Relaxed structures from a DFT study of the reaction Hf* + TaF5(g) → [1 Ta in Hf's place, with 1 F adsorbed]* + HfF4(g) at a top Hf atom (originally bonded to 6 O) on bare monoclinic HfO2(-111)

They can include metastable forms and reference structures, such as a clean host or a free molecule. Learned potentials proposed many of the starting structures, and made any amorphous part.

A slab (FHf35O72Ta), relaxed in r2SCAN+rVV10 with the first 36 atoms held:
109
Lattice="11.8704 0 0 -4.9449 11.0328 0 0 0 27.5" pbc="T T F"
O 7.925 3.174 6
O 2.319 6.852 6
O -3.286 10.529 6
O 10.59 0.415 6.448
O 4.985 4.093 6.448
O -0.62 7.771 6.448
O 4.385 0.5 6.553
O -1.22 4.177 6.553
O 5.045 7.855 6.553
O 8.164 0.628 6.949
Hf 9.442 2.306 6.904
O 2.559 4.306 6.949
Hf 3.837 5.984 6.904
O -3.046 7.983 6.949
Hf -1.768 9.662 6.904
O 1.771 1.988 7.136
O 8.036 5.665 7.136
O 2.431 9.343 7.136
Hf 3.791 2.556 7.16
Hf -1.815 6.234 7.16
Hf 4.451 9.911 7.16
Hf 6.25 0.095 7.445
Hf 0.579 0.316 7.425
Hf 0.645 3.773 7.445
Hf 6.844 3.994 7.425
Hf 6.91 7.45 7.445
Hf 1.239 7.671 7.425
O 5.826 2.099 7.943
O 0.221 5.776 7.943
O 6.486 9.454 7.943
O -0.571 2.208 8.154
O 5.695 5.886 8.154
O 0.089 9.564 8.154
O 8.513 3.061 8.492
O 2.908 6.738 8.492
O -2.697 10.416 8.492
O 3.728 2.904 9.136
O -1.868 6.588 9.117
O 4.398 10.246 9.135
O 6.64 0.181 9.503
O 1.037 3.83 9.49
O 7.292 7.541 9.492
O 0.239 0.268 9.725
O 6.492 3.94 9.732
O 0.887 7.629 9.733
Hf 5.478 2.033 10.032
Hf -0.095 5.7 10.036
Hf 6.139 9.368 10.034
O 4.207 0.437 10.176
Hf -0.294 2.234 10.239
O -1.382 4.105 10.18
O 4.868 7.784 10.21
Hf 5.983 5.922 10.274
Hf 0.379 9.599 10.278
Hf 8.545 3.54 10.484
Hf 2.916 7.187 10.527
Hf -2.666 10.897 10.493
O 9.645 1.664 10.553
O 4.059 5.345 10.591
O -1.564 9.044 10.596
Hf 8.373 0.074 10.748
Hf -2.837 7.436 10.723
Hf 2.756 3.791 10.771
O 8.039 5.512 11.03
O 1.734 1.848 11.101
O 2.436 9.183 11.062
O 1.626 5.59 11.239
O 7.231 1.925 11.281
O -3.985 9.28 11.279
O 4.499 2.872 11.645
O -1.126 6.564 11.594
O 5.198 10.254 11.648
O -0.317 2.702 12.277
O 6.064 6.458 12.266
O 0.436 10.152 12.268
O 8.913 3.56 12.591
O -2.386 10.956 12.616
O 3.223 7.221 12.673
O 8.061 0.014 12.848
O -3.151 7.357 12.837
O 2.408 3.695 12.88
Hf 1.463 1.774 13.312
Hf 7.637 2.01 13.326
Hf 7.7 5.47 13.332
Hf 2.084 9.119 13.332
Hf -3.582 9.372 13.326
O 0.808 7.49 13.43
O 6.535 3.793 13.535
Hf 2.048 5.693 13.527
Hf 4.502 3.23 13.607
O 0.01 5.075 13.565
Hf -1.134 6.898 13.556
Hf 5.151 10.579 13.617
O 0.245 0.15 13.671
Ta -1.158 3.505 13.776
O 6.388 8.853 13.843
O 5.741 1.488 13.905
Hf 5.11 7.141 13.866
Hf -0.495 10.829 13.878
O 4.097 5.216 14.08
O 9.528 1.68 14.197
O -1.718 8.973 14.192
O 3.263 1.679 14.323
O -2.289 5.267 14.313
O 3.959 9.046 14.301
O 0.213 2.69 14.731
O 6.661 6.29 14.76
O 0.996 9.919 14.763
F 1.89 5.973 15.427

A slab (FHf35O72Ta), relaxed in r2SCAN+rVV10 with the first 36 atoms held:
109
Lattice="11.8704 0 0 -4.9449 11.0328 0 0 0 27.5" pbc="T T F"
O 7.925 3.174 6
O 2.319 6.852 6
O -3.286 10.529 6
O 10.59 0.415 6.448
O 4.985 4.093 6.448
O -0.62 7.771 6.448
O 4.385 0.5 6.553
O -1.22 4.177 6.553
O 5.045 7.855 6.553
O 8.164 0.628 6.949
Hf 9.442 2.306 6.904
O 2.559 4.306 6.949
Hf 3.837 5.984 6.904
O -3.046 7.983 6.949
Hf -1.768 9.662 6.904
O 1.771 1.988 7.136
O 8.036 5.665 7.136
O 2.431 9.343 7.136
Hf 3.791 2.556 7.16
Hf -1.815 6.234 7.16
Hf 4.451 9.911 7.16
Hf 6.25 0.095 7.445
Hf 0.579 0.316 7.425
Hf 0.645 3.773 7.445
Hf 6.844 3.994 7.425
Hf 6.91 7.45 7.445
Hf 1.239 7.671 7.425
O 5.826 2.099 7.943
O 0.221 5.776 7.943
O 6.486 9.454 7.943
O -0.571 2.208 8.154
O 5.695 5.886 8.154
O 0.089 9.564 8.154
O 8.513 3.061 8.492
O 2.908 6.738 8.492
O -2.697 10.416 8.492
O 3.727 2.898 9.119
O -1.862 6.583 9.131
O 4.399 10.274 9.137
O 6.638 0.167 9.496
O 1.031 3.855 9.49
O 7.303 7.538 9.497
O 0.234 0.267 9.723
O 6.485 3.945 9.731
O 0.897 7.629 9.734
Hf 5.508 2.019 10.04
Hf -0.121 5.699 10.028
Hf 6.137 9.386 10.029
O 4.214 0.427 10.188
Hf -0.298 2.243 10.237
O -1.399 4.112 10.175
O 4.872 7.791 10.162
Hf 5.986 5.922 10.276
Hf 0.379 9.6 10.276
Hf 8.518 3.515 10.513
Hf 2.939 7.236 10.496
Hf -2.663 10.888 10.492
O 9.67 1.672 10.591
O 4.049 5.357 10.603
O -1.569 9.028 10.578
Hf 2.772 3.768 10.719
Hf -2.838 7.431 10.743
Hf 8.358 0.108 10.784
O 8.041 5.506 11.042
O 1.72 1.837 11.082
O 2.44 9.214 11.065
O 7.232 1.917 11.248
O 1.623 5.608 11.265
O -3.982 9.273 11.284
O 4.446 2.84 11.6
O -1.07 6.574 11.641
O 5.182 10.239 11.65
O -0.256 2.854 12.258
O 6.057 6.511 12.253
O 0.411 10.06 12.285
O 8.883 3.552 12.639
O 3.233 7.263 12.609
O -2.354 10.941 12.611
O 2.428 3.694 12.823
O -3.151 7.34 12.846
O 8.057 0.054 12.903
Hf 1.471 1.777 13.3
O 6.414 3.856 13.277
Hf 7.685 5.451 13.318
Hf 2.034 5.701 13.314
Hf -3.566 9.358 13.329
Hf 2.098 9.161 13.36
Hf 7.631 2.065 13.515
O 0.273 0.14 13.601
Hf 4.472 3.243 13.556
Hf -1.114 6.889 13.607
Hf 5.177 10.591 13.606
O 5.648 1.504 13.747
O 0.899 7.46 13.668
Ta -1.153 3.456 13.797
O 0.104 5.113 13.784
Hf 5.107 7.169 13.86
O 6.412 8.851 13.89
Hf -0.502 10.851 13.865
O 9.761 1.633 14.044
O 3.892 5.301 14.189
O -1.712 8.947 14.209
O 3.235 1.699 14.327
O -2.258 5.267 14.274
O 3.965 9.038 14.311
O 0.267 2.669 14.726
O 6.605 6.239 14.748
O 1.011 9.988 14.773
F 7.699 2.667 15.353

A slab (FHf35O72Ta), relaxed in r2SCAN+rVV10 with the first 36 atoms held:
109
Lattice="11.8704 0 0 -4.9449 11.0328 0 0 0 27.5" pbc="T T F"
O 7.925 3.174 6
O 2.319 6.852 6
O -3.286 10.529 6
O 10.59 0.415 6.448
O 4.985 4.093 6.448
O -0.62 7.771 6.448
O 4.385 0.5 6.553
O -1.22 4.177 6.553
O 5.045 7.855 6.553
O 8.164 0.628 6.949
Hf 9.442 2.306 6.904
O 2.559 4.306 6.949
Hf 3.837 5.984 6.904
O -3.046 7.983 6.949
Hf -1.768 9.662 6.904
O 1.771 1.988 7.136
O 8.036 5.665 7.136
O 2.431 9.343 7.136
Hf 3.791 2.556 7.16
Hf -1.815 6.234 7.16
Hf 4.451 9.911 7.16
Hf 6.25 0.095 7.445
Hf 0.579 0.316 7.425
Hf 0.645 3.773 7.445
Hf 6.844 3.994 7.425
Hf 6.91 7.45 7.445
Hf 1.239 7.671 7.425
O 5.826 2.099 7.943
O 0.221 5.776 7.943
O 6.486 9.454 7.943
O -0.571 2.208 8.154
O 5.695 5.886 8.154
O 0.089 9.564 8.154
O 8.513 3.061 8.492
O 2.908 6.738 8.492
O -2.697 10.416 8.492
O 3.732 2.895 9.132
O -1.868 6.595 9.134
O 4.403 10.271 9.121
O 6.635 0.189 9.497
O 1.038 3.854 9.493
O 7.305 7.532 9.497
O 0.225 0.269 9.726
O 6.496 3.948 9.73
O 0.89 7.627 9.736
Hf 5.483 2.022 10.031
Hf -0.122 5.713 10.023
Hf 6.166 9.371 10.038
O -1.395 4.112 10.137
O 4.205 0.437 10.189
Hf -0.294 2.237 10.246
O 4.875 7.781 10.152
Hf 5.981 5.925 10.271
Hf 0.37 9.611 10.288
Hf 8.544 3.557 10.487
Hf 2.94 7.229 10.495
Hf -2.686 10.879 10.512
O 9.663 1.671 10.612
O 4.044 5.348 10.59
O -1.556 9.033 10.587
Hf 8.37 0.073 10.731
Hf 2.767 3.763 10.739
Hf -2.847 7.462 10.775
O 2.422 9.204 11.046
O 1.726 1.845 11.087
O 8.033 5.525 11.053
O 7.23 1.938 11.273
O 1.623 5.599 11.273
O -3.978 9.277 11.278
O 4.51 2.882 11.637
O -1.085 6.558 11.64
O 5.105 10.156 11.611
O -0.271 2.902 12.252
O 6.035 6.467 12.267
O 0.438 10.137 12.291
O 8.899 3.588 12.589
O 3.254 7.248 12.601
O -2.334 10.949 12.608
O 2.422 3.678 12.837
O 8.068 0.046 12.85
O -3.163 7.377 12.885
O 0.12 0.231 13.198
Hf 1.463 1.748 13.317
Hf 7.621 2.04 13.312
Hf 7.699 5.503 13.333
Hf 2.052 5.689 13.317
Hf 2.084 9.157 13.353
O 6.511 3.83 13.547
Hf -3.541 9.437 13.468
Hf 4.49 3.242 13.6
Hf -1.097 6.896 13.599
O 0.926 7.439 13.634
Hf 5.152 10.605 13.551
Ta -1.155 3.493 13.789
O 0.119 5.095 13.839
O 5.731 1.512 13.875
Hf 5.107 7.206 13.858
O 6.379 8.913 13.862
Hf -0.527 10.82 13.91
O -1.52 8.87 14.067
O 9.539 1.738 14.179
O 3.907 5.292 14.198
O 3.292 1.724 14.296
O -2.271 5.26 14.297
O 3.944 9.044 14.298
O 0.196 2.596 14.721
O 6.622 6.312 14.758
O 1.03 9.971 14.782
F -3.203 10.535 15.108

A slab (FHf35O72Ta), relaxed in r2SCAN+rVV10 with the first 36 atoms held:
109
Lattice="11.8704 0 0 -4.9449 11.0328 0 0 0 27.5" pbc="T T F"
O 7.925 3.174 6
O 2.319 6.852 6
O -3.286 10.529 6
O 10.59 0.415 6.448
O 4.985 4.093 6.448
O -0.62 7.771 6.448
O 4.385 0.5 6.553
O -1.22 4.177 6.553
O 5.045 7.855 6.553
O 8.164 0.628 6.949
Hf 9.442 2.306 6.904
O 2.559 4.306 6.949
Hf 3.837 5.984 6.904
O -3.046 7.983 6.949
Hf -1.768 9.662 6.904
O 1.771 1.988 7.136
O 8.036 5.665 7.136
O 2.431 9.343 7.136
Hf 3.791 2.556 7.16
Hf -1.815 6.234 7.16
Hf 4.451 9.911 7.16
Hf 6.25 0.095 7.445
Hf 0.579 0.316 7.425
Hf 0.645 3.773 7.445
Hf 6.844 3.994 7.425
Hf 6.91 7.45 7.445
Hf 1.239 7.671 7.425
O 5.826 2.099 7.943
O 0.221 5.776 7.943
O 6.486 9.454 7.943
O -0.571 2.208 8.154
O 5.695 5.886 8.154
O 0.089 9.564 8.154
O 8.513 3.061 8.492
O 2.908 6.738 8.492
O -2.697 10.416 8.492
O 3.729 2.873 9.134
O -1.855 6.597 9.123
O 4.382 10.26 9.142
O 6.651 0.178 9.512
O 1.034 3.845 9.492
O 7.293 7.542 9.494
O 0.233 0.275 9.723
O 6.479 3.927 9.743
O 0.906 7.64 9.746
Hf 5.509 2.007 10.044
Hf -0.117 5.703 10.024
Hf 6.122 9.395 10.051
O 4.207 0.435 10.184
O -1.391 4.12 10.164
O 4.869 7.775 10.181
Hf -0.312 2.243 10.26
Hf 5.977 5.921 10.26
Hf 0.389 9.616 10.282
O 9.639 1.679 10.55
Hf 8.525 3.54 10.481
Hf 2.938 7.22 10.504
Hf -2.671 10.897 10.495
O 4.03 5.334 10.563
O -1.552 9.041 10.594
Hf 2.769 3.752 10.729
Hf -2.839 7.444 10.719
Hf 8.425 0.071 10.833
O 8.027 5.535 10.997
O 1.691 1.843 11.107
O 2.438 9.211 11.124
O 7.229 1.902 11.322
O 1.598 5.578 11.269
O -3.972 9.278 11.268
O 4.48 2.846 11.648
O -1.083 6.569 11.633
O 5.181 10.214 11.65
O -0.392 2.735 12.317
O 6.007 6.386 12.263
O 0.441 10.16 12.285
O 8.868 3.622 12.529
O 3.223 7.166 12.58
O -2.363 10.938 12.61
O 2.392 3.678 12.832
O -3.165 7.353 12.821
O 8.2 0.101 13.032
Hf 1.375 1.773 13.317
Hf 7.684 5.472 13.296
Hf 1.996 5.672 13.315
Hf -3.575 9.361 13.311
Hf 7.604 2.103 13.411
Hf 2.08 9.144 13.37
O 6.447 3.828 13.505
O 0.243 0.094 13.593
Hf 4.435 3.219 13.609
Hf -1.131 6.925 13.591
O 0.886 7.479 13.601
O 0.069 5.162 13.848
O 6.403 8.733 13.825
Hf 5.193 10.382 13.835
O 5.685 1.522 13.923
Ta -1.252 3.53 13.867
Hf 5.06 7.054 13.876
Hf -0.517 10.855 13.876
O 3.859 5.245 14.23
O -1.711 8.959 14.192
O 3.208 1.691 14.316
O -2.303 5.336 14.278
O 3.907 8.829 14.31
O 9.262 2.358 14.58
O 0.188 2.673 14.724
O 6.616 6.214 14.756
O 0.983 9.955 14.775
F 5.218 10.972 15.648
